Relaxed crystal structures

SrSc2O4 (Cmcm), relaxed in PBE:
{"group": "Cmcm", "cell": {"a": 3.201, "b": 10.518, "c": 10.663}, "sites": [["Sr", "4c", 0, 0.3893, 0.25], ["Sc", "8f", 0, 0.1354, 0.0707], ["O", "4c", 0, 0.0641, 0.25], ["O", "4b", 0, 0.5, 0], ["O", "8f", 0, 0.2374, 0.6046]]}

SrLu2O4 (Cmcm), relaxed in PBE:
{"group": "Cmcm", "cell": {"a": 3.323, "b": 10.998, "c": 11.058}, "sites": [["Sr", "4c", 0, 0.3881, 0.25], ["Lu", "8f", 0, 0.1336, 0.0722], ["O", "4c", 0, 0.0506, 0.25], ["O", "4b", 0, 0.5, 0], ["O", "8f", 0, 0.2364, 0.6078]]}

SrY2O4 (Cmcm), relaxed in PBE:
{"group": "Cmcm", "cell": {"a": 3.383, "b": 11.206, "c": 11.169}, "sites": [["Sr", "4c", 0, 0.3884, 0.25], ["Y", "8f", 0, 0.1334, 0.0727], ["O", "4c", 0, 0.0458, 0.25], ["O", "4b", 0, 0.5, 0], ["O", "8f", 0, 0.2361, 0.6084]]}

SrCaSc2O5 (Cmcm), relaxed in PBE:
{"group": "Cmcm", "cell": {"a": 3.191, "b": 10.979, "c": 13.581}, "sites": [["Sr", "4c", 0, 0.5159, 0.25], ["Ca", "4a", 0, 0, 0], ["Sc", "8f", 0, 0.2638, 0.1132], ["O", "4c", 0, 0.1858, 0.25], ["O", "8f", 0, 0.3506, 0.5524], ["O", "8f", 0, 0.1126, 0.6393]]}

SrYbSc2O5 (Cmcm), relaxed in PBE:
{"group": "Cmcm", "cell": {"a": 3.207, "b": 10.924, "c": 13.642}, "sites": [["Sr", "4c", 0, 0.5154, 0.25], ["Yb", "4a", 0, 0, 0], ["Sc", "8f", 0, 0.2633, 0.1137], ["O", "4c", 0, 0.1863, 0.25], ["O", "8f", 0, 0.3536, 0.5523], ["O", "8f", 0, 0.1121, 0.6396]]}

SrY2BeO5 (I4/mcm), relaxed in PBE:
{"group": "I4/mcm", "cell": {"a": 6.44, "c": 10.392}, "sites": [["Sr", "4a", 0, 0, 0.25], ["Y", "8h", 0.1748, 0.6748, 0], ["Be", "4b", 0, 0.5, 0.25], ["O", "4c", 0, 0, 0], ["O", "16l", 0.1365, 0.6365, 0.6419]]}

Sr3Sc4O9 (R3), relaxed in PBE:
{"group": "R3", "cell": {"a": 5.706, "c": 23.779}, "sites": [["Sr", "3a", 0, 0, 0.003], ["Sr", "3a", 0, 0, 0.17], ["Sr", "3a", 0, 0, 0.5743], ["Sc", "3a", 0, 0, 0.4303], ["Sc", "3a", 0, 0, 0.8692], ["Sc", "3a", 0, 0, 0.7445], ["Sc", "3a", 0, 0, 0.3056], ["O", "9b", 0.4113, 0.9831, 0.0353], ["O", "9b", 0.5791, 0.0093, 0.1452], ["O", "9b", 0.7802, 0.6693, 0.2538]]}

SrCaSc2O5 (C2/m), relaxed in PBE:
{"group": "C2/m", "cell": {"a": 10.834, "b": 3.216, "c": 14.743, "beta": 112.61}, "sites": [["Sr", "4i", 0.4927, 0, 0.1935], ["Ca", "4i", 0.1047, 0, 0.4449], ["Sc", "4i", 0.1648, 0, 0.0546], ["Sc", "4i", 0.3106, 0, 0.3293], ["O", "4i", 0.1633, 0, 0.1934], ["O", "4i", 0.803, 0, 0.0811], ["O", "4i", 0.9213, 0, 0.304], ["O", "4i", 0.7252, 0, 0.3888], ["O", "2b", 0, 0.5, 0], ["O", "2d", 0, 0.5, 0.5]]}
